Relaxed structures from a DFT study of interstitial H near the interface of pseudomorphic Si0.5Ge0.5 on Si(001)

They can include metastable forms and reference structures, such as a clean host or a free molecule. Learned potentials proposed many of the starting structures, and made any amorphous part.

A periodic cell (Ge60HSi180, charge -1), relaxed in r2SCAN:
241
Lattice="12.174 0 0 0 12.174 0 0 0 33.1968" pbc="T T T"
Ge 7.908 0.597 0.701
Si 11.589 1.819 0.686
Si 3.043 3.024 0.74
Si 6.673 4.267 0.682
Ge 10.344 5.472 0.677
Ge 1.832 6.672 0.725
Si 5.464 7.965 0.698
Ge 9.116 9.163 0.712
Ge 0.626 10.313 0.711
Si 4.267 11.573 0.735
Ge 0.025 0.023 2.122
Si 3.653 1.209 2.12
Ge 7.251 2.454 2.117
Ge 10.995 3.63 2.109
Si 2.414 4.819 2.12
Ge 6.075 6.111 2.062
Ge 9.786 7.318 2.137
Si 1.228 8.499 2.133
Si 4.893 9.764 2.104
Si 8.482 10.964 2.134
Si 1.863 0.617 3.523
Si 5.445 1.794 3.524
Ge 9.127 3.043 3.529
Si 0.626 4.261 3.527
Ge 4.229 5.479 3.507
Ge 7.901 6.731 3.533
Si 11.635 7.883 3.525
Ge 3.058 9.153 3.515
Si 6.683 10.365 3.516
Ge 10.319 11.558 3.516
Si 6.082 0.001 4.905
Ge 1.224 2.431 4.948
Ge 4.862 3.622 4.947
Si 0.024 6.069 4.894
Si 3.65 7.311 4.906
Si 7.29 8.566 4.899
Ge 10.995 9.703 4.913
Si 2.468 11.006 4.912
Ge 9.726 1.214 4.997
Ge 8.497 4.874 4.969
Si 7.85 0.617 6.331
Ge 1.845 6.669 6.313
Ge 5.479 7.908 6.291
Ge 9.123 9.094 6.327
Ge 0.647 10.421 6.34
Si 4.269 11.6 6.283
Si 11.578 1.819 6.379
Si 3.038 3.059 6.368
Si 6.685 4.224 6.356
Ge 10.394 5.479 6.35
Ge 3.662 1.22 7.747
Si 7.262 2.418 7.715
Si 10.992 3.629 7.73
Si 2.466 4.86 7.744
Ge 1.205 8.527 7.744
Ge 4.865 9.781 7.701
Ge 8.553 10.991 7.727
Si 0.011 0.042 7.788
Ge 6.087 6.059 7.755
Si 9.721 7.28 7.757
Si 5.49 1.864 9.148
Ge 9.127 3.015 9.077
Si 4.248 5.452 9.147
Si 7.924 6.702 9.128
Si 10.384 11.553 9.143
Si 1.826 0.623 9.162
Ge 0.635 4.249 9.152
Ge 11.523 7.906 9.181
Ge 3.048 9.155 9.172
Ge 6.708 10.372 9.157
Si 4.837 3.648 10.526
Ge 8.517 4.871 10.512
Si 2.422 10.998 10.53
Ge 6.132 0.069 10.583
Ge 9.728 1.184 10.551
Si 1.272 2.428 10.563
Si 0.034 6.081 10.563
Ge 3.666 7.27 10.582
Ge 7.333 8.507 10.576
Si 10.908 9.752 10.553
Ge 11.607 1.813 11.943
Ge 6.667 4.223 11.945
Ge 10.369 5.489 11.943
Ge 0.595 10.361 11.905
Ge 4.235 11.606 11.946
Si 7.959 0.585 12.036
Si 3.062 3.052 11.951
Si 1.823 6.646 11.965
Si 5.5 7.894 11.965
Si 9.122 9.236 11.986
Si 3.677 1.267 13.344
Ge 9.685 7.351 13.342
Ge 1.217 8.494 13.338
Ge 4.916 9.738 13.344
Si 0.033 12.165 13.329
Si 7.342 2.423 13.355
Ge 10.962 3.649 13.406
Si 2.437 4.85 13.354
Ge 6.062 6.081 13.403
Si 8.711 11.037 13.445
Ge 1.853 0.619 14.712
Ge 6.79 10.411 14.739
Ge 5.502 1.839 14.764
Si 9.081 3.089 14.764
Si 0.646 4.264 14.754
Si 4.216 5.453 14.784
Si 7.906 6.683 14.783
Ge 11.533 7.922 14.79
Ge 3.076 9.082 14.781
Si 10.642 11.66 14.98
H 11.887 12.102 15.963
Ge 9.648 1.277 16.185
Ge 1.213 2.448 16.172
Si 4.862 3.669 16.167
Si 8.51 4.883 16.156
Ge 0.012 6.055 16.183
Si 3.648 7.249 16.186
Ge 7.296 8.513 16.175
Si 10.929 9.708 16.216
Ge 2.424 10.946 16.182
Si 6.07 12.171 16.18
Si 11.535 1.821 17.547
Si 6.688 4.272 17.528
Si 7.844 0.611 17.573
Si 3.067 3.052 17.555
Si 10.321 5.453 17.555
Si 1.843 6.694 17.577
Si 5.447 7.894 17.554
Si 9.129 9.113 17.574
Si 0.567 10.338 17.555
Si 4.272 11.561 17.555
Si 12.153 0 18.903
Si 3.653 1.216 18.912
Si 7.278 2.448 18.918
Si 10.951 3.642 18.922
Si 2.441 4.864 18.926
Si 6.085 6.082 18.915
Si 9.74 7.288 18.921
Si 1.22 8.527 18.921
Si 4.862 9.73 18.914
Si 8.511 10.956 18.913
Si 1.812 0.608 20.262
Si 5.464 1.834 20.286
Si 9.118 3.042 20.275
Si 0.601 4.264 20.277
Si 4.263 5.476 20.286
Si 7.911 6.687 20.28
Si 11.569 7.901 20.277
Si 3.04 9.129 20.283
Si 6.691 10.337 20.274
Si 10.338 11.568 20.276
Si 9.726 1.216 21.637
Si 1.21 2.432 21.631
Si 8.513 4.862 21.642
Si 0.001 6.085 21.645
Si 3.654 7.305 21.642
Si 7.302 8.516 21.639
Si 10.949 9.734 21.629
Si 2.427 10.961 21.632
Si 6.081 12.17 21.631
Si 4.86 3.653 21.653
Si 7.904 0.603 22.998
Si 11.557 1.825 22.993
Si 3.03 3.043 23.001
Si 6.691 4.258 23.007
Si 10.344 5.473 22.999
Si 1.826 6.697 23.002
Si 5.478 7.91 23.003
Si 9.129 9.125 22.997
Si 0.601 10.348 22.991
Si 4.254 11.566 22.993
Si 12.166 -0.001 24.355
Si 3.647 1.217 24.357
Si 7.3 2.429 24.362
Si 10.952 3.649 24.36
Si 2.429 4.869 24.363
Si 6.085 6.085 24.366
Si 9.737 7.3 24.36
Si 1.213 8.525 24.357
Si 4.866 9.74 24.355
Si 8.517 10.952 24.358
Si 1.82 0.61 25.715
Si 5.473 1.823 25.719
Si 9.128 3.038 25.722
Si 0.602 4.263 25.722
Si 4.257 5.474 25.722
Si 7.913 6.691 25.724
Si 11.562 7.914 25.721
Si 3.04 9.132 25.716
Si 6.691 10.344 25.718
Si 10.342 11.564 25.72
Si 9.737 1.215 27.085
Si 1.216 2.437 27.08
Si 4.869 3.648 27.082
Si 8.52 4.863 27.084
Si 12.17 6.089 27.085
Si 3.646 7.304 27.076
Si 7.301 8.519 27.081
Si 10.952 9.74 27.083
Si 2.432 10.959 27.075
Si 6.083 12.171 27.078
Si 7.906 0.606 28.441
Si 11.567 1.826 28.442
Si 3.043 3.044 28.441
Si 6.694 4.254 28.445
Si 10.345 5.476 28.445
Si 1.824 6.7 28.444
Si 5.472 7.906 28.435
Si 9.123 9.131 28.444
Si 0.609 10.352 28.437
Si 4.256 11.565 28.438
Si 0.011 0.003 29.803
Si 3.649 1.217 29.801
Si 7.298 2.427 29.81
Si 10.959 3.65 29.806
Si 2.439 4.873 29.803
Si 6.079 6.081 29.801
Si 9.729 7.302 29.803
Si 1.217 8.531 29.801
Si 4.866 9.733 29.79
Si 8.517 10.96 29.806
Si 1.836 0.606 31.175
Si 5.465 1.827 31.172
Si 9.131 3.036 31.162
Si 0.62 4.254 31.162
Si 4.259 5.479 31.175
Si 7.898 6.695 31.163
Si 11.56 7.918 31.151
Si 3.048 9.133 31.162
Si 6.683 10.348 31.157
Si 10.355 11.572 31.154
Si 9.767 1.221 32.525
Si 1.236 2.435 32.539
Si 4.847 3.647 32.544
Si 8.486 4.855 32.511
Si 0.006 6.091 32.493
Si 3.668 7.318 32.528
Si 7.278 8.523 32.519
Si 10.955 9.746 32.505
Si 2.472 10.958 32.535
Si 6.056 12.164 32.52

A periodic cell (Ge60HSi180, charge -1), relaxed in r2SCAN:
241
Lattice="12.174 0 0 0 12.174 0 0 0 33.1968" pbc="T T T"
Ge 7.909 0.595 0.702
Si 11.589 1.818 0.686
Si 3.045 3.022 0.742
Si 6.675 4.265 0.684
Ge 10.345 5.471 0.679
Ge 1.834 6.67 0.729
Si 5.465 7.964 0.7
Ge 9.117 9.162 0.712
Ge 0.628 10.311 0.71
Si 4.267 11.572 0.737
Ge 0.025 0.021 2.12
Si 3.652 1.208 2.12
Ge 7.25 2.452 2.116
Ge 10.995 3.628 2.109
Si 2.414 4.817 2.121
Ge 6.074 6.109 2.061
Ge 9.784 7.318 2.137
Si 1.227 8.499 2.133
Si 4.892 9.763 2.104
Si 8.48 10.961 2.134
Si 1.861 0.619 3.519
Si 5.444 1.796 3.521
Ge 9.124 3.047 3.527
Si 0.624 4.262 3.526
Ge 4.228 5.479 3.505
Ge 7.897 6.734 3.531
Si 11.632 7.885 3.522
Ge 3.055 9.154 3.514
Si 6.68 10.367 3.514
Ge 10.317 11.562 3.512
Si 6.079 0.004 4.901
Ge 1.22 2.433 4.944
Ge 4.859 3.623 4.944
Si 0.018 6.07 4.888
Si 3.643 7.311 4.902
Si 7.283 8.568 4.898
Ge 10.99 9.707 4.907
Si 2.464 11.009 4.906
Ge 9.722 1.217 4.992
Ge 8.493 4.878 4.967
Si 7.847 0.624 6.327
Ge 10.389 5.486 6.346
Ge 1.837 6.671 6.307
Ge 5.469 7.912 6.287
Ge 9.117 9.099 6.32
Ge 0.641 10.429 6.33
Si 4.264 11.608 6.273
Si 11.571 1.825 6.373
Si 3.032 3.065 6.362
Si 6.681 4.228 6.353
Ge 3.653 1.224 7.738
Si 7.258 2.422 7.712
Si 10.985 3.635 7.722
Si 2.454 4.862 7.737
Ge 6.077 6.061 7.746
Ge 1.2 8.535 7.73
Ge 4.851 9.79 7.69
Ge 8.546 10.996 7.719
Si 0.004 0.048 7.78
Si 9.714 7.29 7.752
Si 5.479 1.875 9.137
Ge 9.123 3.027 9.072
Ge 0.623 4.253 9.149
Si 4.234 5.459 9.136
Si 7.915 6.706 9.114
Ge 6.695 10.378 9.142
Si 10.377 11.56 9.134
Si 1.815 0.634 9.153
Ge 11.521 7.918 9.17
Ge 3.033 9.173 9.164
Ge 9.73 1.194 10.541
Si 4.818 3.655 10.515
Ge 8.508 4.884 10.505
Si 0.03 6.094 10.546
Si 10.912 9.765 10.543
Si 2.4 11.013 10.525
Ge 6.101 0.072 10.567
Si 1.26 2.43 10.56
Ge 3.661 7.288 10.56
Ge 7.31 8.509 10.557
Si 3.046 3.063 11.945
Ge 6.646 4.243 11.924
Ge 10.366 5.51 11.927
Si 1.823 6.667 11.936
Si 9.122 9.196 11.947
Ge 0.583 10.379 11.922
Ge 4.209 11.617 11.942
Si 7.928 0.631 11.996
Ge 11.597 1.823 11.954
Si 5.485 7.9 11.957
Si 3.642 1.271 13.344
Si 7.302 2.446 13.337
Si 2.441 4.883 13.324
Ge 1.218 8.502 13.327
Ge 4.883 9.741 13.328
Si 8.555 10.991 13.344
Ge 10.951 3.674 13.39
Ge 6.052 6.09 13.393
Ge 9.689 7.354 13.354
Si 12.153 12.168 13.369
Ge 1.819 0.619 14.729
Si 9.061 3.105 14.724
Si 0.642 4.328 14.71
Si 10.358 11.569 14.74
Ge 5.476 1.841 14.764
Si 4.211 5.46 14.778
Si 7.9 6.68 14.773
Ge 11.541 7.969 14.791
Ge 3.061 9.086 14.784
Ge 6.731 10.391 14.757
Ge 9.648 1.247 16.076
Ge 1.255 2.528 16.113
Si 6.084 0.012 16.186
Si 4.856 3.679 16.168
Si 8.505 4.882 16.151
Ge 0.009 6.09 16.178
Si 3.657 7.253 16.186
Ge 7.31 8.507 16.181
Si 10.935 9.802 16.181
Ge 2.445 10.962 16.195
Si 11.434 2.161 17.309
Si 6.686 4.277 17.526
Si 10.306 5.506 17.541
Si 7.883 0.615 17.564
Si 3.076 3.047 17.571
Si 1.861 6.668 17.571
Si 5.457 7.892 17.561
Si 9.145 9.16 17.561
Si 0.609 10.272 17.555
Si 4.295 11.562 17.57
H 11.868 0.907 18.214
Si 3.668 1.208 18.917
Si 7.291 2.451 18.904
Si 10.915 3.73 18.938
Si 2.454 4.85 18.935
Si 6.088 6.081 18.917
Si 9.737 7.329 18.916
Si 1.229 8.478 18.927
Si 4.875 9.723 18.922
Si 8.514 10.966 18.916
Si 0.116 11.839 19.194
Si 1.898 0.588 20.349
Si 5.484 1.824 20.285
Si 9.116 3.032 20.281
Si 0.614 4.248 20.279
Si 4.274 5.467 20.293
Si 7.916 6.696 20.275
Si 11.57 7.891 20.287
Si 3.047 9.124 20.287
Si 6.702 10.333 20.284
Si 10.306 11.516 20.35
Si 1.215 2.427 21.649
Si 8.524 4.865 21.64
Si 0.003 6.069 21.646
Si 3.661 7.297 21.647
Si 6.096 12.164 21.643
Si 9.74 1.218 21.651
Si 4.875 3.643 21.653
Si 7.309 8.511 21.65
Si 10.95 9.695 21.673
Si 2.468 10.928 21.685
Si 7.917 0.595 23.01
Si 11.569 1.813 23.011
Si 3.047 3.034 23.008
Si 6.703 4.251 23.01
Si 10.35 5.461 23.006
Si 1.831 6.686 23.004
Si 5.486 7.901 23.012
Si 9.126 9.098 23.035
Si 0.612 10.333 23.011
Si 4.293 11.546 23.033
Si 3.659 1.207 24.368
Si 7.311 2.422 24.369
Si 10.96 3.639 24.371
Si 2.439 4.86 24.368
Si 6.093 6.073 24.37
Si 9.741 7.274 24.387
Si 1.221 8.509 24.372
Si 4.892 9.72 24.384
Si 8.527 10.941 24.374
Si 0.004 12.159 24.373
Si 1.832 0.601 25.726
Si 5.484 1.817 25.727
Si 9.136 3.028 25.732
Si 0.613 4.255 25.729
Si 4.265 5.465 25.727
Si 7.917 6.672 25.74
Si 11.57 7.9 25.735
Si 3.051 9.119 25.727
Si 6.71 10.331 25.741
Si 10.352 11.553 25.733
Si 9.744 1.205 27.093
Si 1.223 2.429 27.086
Si 4.876 3.64 27.091
Si 8.524 4.849 27.098
Si 0.004 6.077 27.094
Si 3.656 7.293 27.086
Si 7.315 8.505 27.097
Si 10.96 9.728 27.092
Si 2.441 10.949 27.082
Si 6.091 12.163 27.088
Si 7.913 0.599 28.45
Si 11.574 1.819 28.448
Si 3.049 3.038 28.448
Si 5.481 7.897 28.445
Si 0.617 10.345 28.442
Si 4.263 11.558 28.446
Si 6.698 4.244 28.459
Si 10.351 5.466 28.453
Si 1.832 6.691 28.451
Si 9.135 9.12 28.457
Si 3.653 1.21 29.806
Si 7.302 2.416 29.819
Si 10.964 3.641 29.813
Si 2.444 4.866 29.81
Si 6.085 6.073 29.809
Si 9.737 7.292 29.813
Si 1.223 8.524 29.806
Si 4.872 9.726 29.796
Si 8.523 10.951 29.811
Si 0.016 12.17 29.808
Si 1.839 0.601 31.179
Si 5.468 1.82 31.176
Si 9.134 3.031 31.167
Si 0.623 4.249 31.167
Si 4.263 5.474 31.18
Si 7.903 6.69 31.169
Si 11.567 7.913 31.157
Si 3.053 9.128 31.166
Si 6.688 10.343 31.161
Si 10.359 11.568 31.158
Si 9.769 1.215 32.527
Si 1.238 2.43 32.541
Si 4.849 3.642 32.547
Si 8.489 4.849 32.514
Si 0.01 6.086 32.497
Si 3.67 7.314 32.531
Si 7.28 8.519 32.522
Si 10.958 9.742 32.506
Si 2.475 10.954 32.536
Si 6.058 12.158 32.524

A periodic cell (Ge60HSi180, charge -1), relaxed in r2SCAN:
241
Lattice="12.174 0 0 0 12.174 0 0 0 33.1968" pbc="T T T"
Ge 7.907 0.599 0.699
Si 11.587 1.821 0.684
Si 3.042 3.025 0.738
Si 6.672 4.268 0.68
Ge 10.342 5.475 0.676
Ge 1.831 6.673 0.724
Si 5.463 7.967 0.696
Ge 9.114 9.165 0.71
Ge 0.625 10.314 0.708
Si 4.265 11.574 0.733
Ge 0.022 0.024 2.119
Si 3.65 1.21 2.118
Ge 7.249 2.455 2.116
Ge 10.994 3.631 2.106
Si 2.412 4.819 2.118
Ge 6.073 6.112 2.061
Ge 9.783 7.32 2.136
Si 1.226 8.5 2.131
Si 4.89 9.765 2.103
Si 8.479 10.965 2.132
Si 1.861 0.616 3.52
Si 5.443 1.794 3.522
Ge 9.125 3.044 3.527
Si 0.624 4.26 3.524
Ge 4.228 5.478 3.505
Ge 7.897 6.732 3.532
Si 11.634 7.883 3.523
Ge 3.054 9.151 3.515
Si 6.68 10.365 3.514
Ge 10.316 11.559 3.514
Si 6.078 0 4.903
Ge 1.22 2.43 4.945
Ge 4.86 3.621 4.946
Si 0.023 6.068 4.891
Si 3.646 7.308 4.906
Si 7.285 8.566 4.9
Ge 10.992 9.703 4.911
Si 2.464 11.006 4.91
Ge 9.723 1.214 4.994
Ge 8.495 4.875 4.968
Si 7.848 0.616 6.328
Ge 10.394 5.478 6.348
Ge 1.842 6.663 6.315
Ge 5.473 7.908 6.29
Ge 9.121 9.092 6.325
Ge 0.643 10.42 6.338
Si 4.264 11.598 6.281
Si 11.574 1.817 6.377
Si 3.033 3.058 6.364
Si 6.684 4.221 6.354
Ge 3.652 1.218 7.743
Si 7.262 2.415 7.715
Si 10.99 3.628 7.727
Si 2.461 4.852 7.747
Ge 6.083 6.056 7.749
Ge 1.203 8.525 7.74
Ge 4.851 9.779 7.701
Ge 8.55 10.99 7.723
Si 0.006 0.04 7.786
Si 9.722 7.279 7.756
Si 5.481 1.867 9.139
Ge 9.128 3.012 9.077
Si 4.246 5.45 9.145
Si 7.925 6.69 9.118
Ge 6.701 10.368 9.147
Si 10.38 11.55 9.143
Si 1.819 0.622 9.162
Ge 0.628 4.239 9.158
Ge 11.526 7.903 9.182
Ge 3.035 9.155 9.18
Si 4.838 3.649 10.526
Ge 8.514 4.866 10.512
Si 2.403 11 10.538
Ge 6.104 0.064 10.564
Ge 9.741 1.184 10.553
Si 1.264 2.417 10.574
Si 0.035 6.076 10.563
Ge 3.659 7.264 10.579
Ge 7.32 8.494 10.555
Si 10.917 9.754 10.554
Si 3.059 3.057 11.945
Ge 10.37 5.48 11.939
Ge 0.585 10.37 11.937
Ge 4.219 11.607 11.946
Si 7.927 0.621 11.996
Ge 11.608 1.797 11.977
Ge 6.667 4.222 11.952
Si 1.82 6.642 11.969
Si 5.498 7.883 11.954
Si 9.123 9.186 11.954
Si 3.655 1.272 13.335
Ge 9.688 7.332 13.347
Ge 1.214 8.488 13.344
Ge 4.895 9.723 13.323
Si 8.561 10.993 13.343
Si 7.338 2.425 13.372
Ge 10.964 3.651 13.412
Si 2.434 4.847 13.36
Ge 6.055 6.08 13.406
Si 12.167 12.148 13.402
Ge 1.856 0.611 14.734
Ge 5.487 1.83 14.766
Si 9.103 3.059 14.779
Si 0.645 4.264 14.767
Si 4.213 5.447 14.791
Si 7.905 6.667 14.783
Ge 11.531 7.917 14.794
Ge 3.086 9.057 14.777
Ge 6.736 10.382 14.756
Si 10.354 11.548 14.759
Si 6.095 0.007 16.188
Ge 9.735 1.214 16.16
Ge 1.229 2.45 16.189
Si 4.868 3.665 16.171
Si 8.518 4.868 16.16
Ge 0.021 6.061 16.196
Si 3.639 7.236 16.197
Ge 7.295 8.493 16.184
Si 10.879 9.738 16.152
Ge 2.511 10.941 16.164
H 0.056 11.933 16.407
Si 0.479 10.647 17.349
Si 6.692 4.274 17.53
Si 7.895 0.611 17.556
Si 11.562 1.825 17.575
Si 3.075 3.066 17.567
Si 10.318 5.473 17.554
Si 1.827 6.744 17.602
Si 5.438 7.894 17.558
Si 9.128 9.125 17.568
Si 4.312 11.566 17.572
Si 1.171 8.662 18.817
Si 3.655 1.221 18.917
Si 7.295 2.446 18.906
Si 10.941 3.662 18.912
Si 2.437 4.889 18.92
Si 6.086 6.086 18.917
Si 9.75 7.308 18.92
Si 4.861 9.728 18.927
Si 8.516 10.961 18.919
Si 12.146 0.049 18.993
Si 11.603 7.931 20.242
Si 2.997 9.135 20.244
Si 1.83 0.621 20.299
Si 5.475 1.836 20.278
Si 9.12 3.05 20.276
Si 0.601 4.274 20.27
Si 4.259 5.488 20.285
Si 7.917 6.699 20.273
Si 6.694 10.34 20.278
Si 10.327 11.571 20.311
Si 6.083 0.002 21.633
Si 1.216 2.454 21.639
Si 4.866 3.661 21.643
Si 8.516 4.874 21.639
Si -0.001 6.107 21.623
Si 3.644 7.331 21.623
Si 7.306 8.52 21.642
Si 10.953 9.727 21.632
Si 2.437 10.955 21.635
Si 9.718 1.228 21.65
Si 7.899 0.614 23.007
Si 11.559 1.835 22.994
Si 3.038 3.058 23.002
Si 6.693 4.268 23.003
Si 10.351 5.485 22.989
Si 1.825 6.706 22.989
Si 5.471 7.919 22.993
Si 9.132 9.127 23
Si 0.602 10.355 22.989
Si 4.257 11.569 22.995
Si 12.167 0.006 24.353
Si 3.647 1.225 24.354
Si 7.296 2.441 24.365
Si 10.953 3.661 24.356
Si 2.432 4.885 24.358
Si 6.082 6.096 24.36
Si 9.738 7.303 24.361
Si 1.213 8.53 24.353
Si 4.87 9.745 24.356
Si 8.519 10.957 24.358
Si 1.821 0.617 25.713
Si 5.47 1.831 25.72
Si 9.129 3.046 25.719
Si 0.605 4.272 25.717
Si 4.257 5.485 25.72
Si 7.911 6.696 25.721
Si 11.564 7.919 25.719
Si 3.04 9.137 25.712
Si 6.693 10.349 25.718
Si 10.344 11.57 25.718
Si 6.083 0.003 27.076
Si 9.736 1.221 27.082
Si 1.215 2.445 27.076
Si 4.866 3.657 27.081
Si 8.518 4.869 27.083
Si 12.171 6.095 27.083
Si 3.647 7.312 27.076
Si 7.302 8.523 27.08
Si 10.952 9.745 27.08
Si 2.432 10.965 27.071
Si 7.906 0.611 28.439
Si 11.567 1.832 28.439
Si 3.041 3.05 28.44
Si 6.693 4.258 28.444
Si 10.345 5.481 28.443
Si 1.824 6.705 28.442
Si 5.473 7.911 28.435
Si 9.125 9.135 28.443
Si 0.61 10.357 28.434
Si 4.256 11.569 28.435
Si 0.01 0.007 29.8
Si 3.648 1.221 29.798
Si 7.297 2.43 29.808
Si 10.958 3.654 29.804
Si 2.437 4.878 29.802
Si 6.078 6.085 29.799
Si 9.729 7.306 29.802
Si 1.216 8.536 29.799
Si 4.866 9.738 29.789
Si 8.517 10.964 29.803
Si 11.559 7.921 31.149
Si 1.835 0.609 31.172
Si 5.464 1.829 31.17
Si 9.13 3.039 31.16
Si 0.618 4.258 31.16
Si 4.258 5.482 31.174
Si 7.897 6.698 31.162
Si 3.047 9.136 31.16
Si 6.682 10.351 31.155
Si 10.354 11.576 31.151
Si 9.765 1.223 32.523
Si 1.235 2.437 32.536
Si 4.845 3.65 32.542
Si 8.485 4.857 32.509
Si 0.004 6.094 32.492
Si 3.667 7.321 32.526
Si 7.277 8.526 32.517
Si 10.954 9.749 32.502
Si 2.47 10.96 32.532
Si 6.055 12.167 32.519
